Relaxed structures: Mn2Ga2Si

In Mn2Ga2Si, the spins of the Mn atoms were started parallel, alternating in sign from one plane of Mn to the next, or absent. Indices refer to the conventional cell of the ordered crystal (P-3m1). The atoms, the lattice and the sizes of the moments relaxed in each state.

Mn2Ga2Si (P-3m1), spins ferromagnetic, relaxed in PBEsol (GPAW):
{"group": "P-3m1", "cell": {"a": 4.009, "c": 4.997}, "sites": [["Ga", "2d", "1/3", "2/3", 0.6196], ["Mn", "2d", "1/3", "2/3", 0.1123], ["Si", "1a", 0, 0, 0]]}

Mn2Ga2Si (started in P-3m1), spins alternating (11-20) planes, relaxed in PBEsol (GPAW):
{"group": "C2/m", "cell": {"a": 6.855, "b": 4.048, "c": 4.983, "beta": 90.34}, "sites": [["Ga", "4i", 0.1708, 0.5, 0.6186], ["Mn", "4i", 0.1643, 0.5, 0.1107], ["Si", "2a", 0, 0, 0]]}

Mn2Ga2Si (P-3m1), no spin, relaxed in PBEsol (GPAW):
{"group": "P-3m1", "cell": {"a": 3.973, "c": 4.958}, "sites": [["Ga", "2d", "1/3", "2/3", 0.6175], ["Mn", "2d", "1/3", "2/3", 0.1095], ["Si", "1a", 0, 0, 0]]}
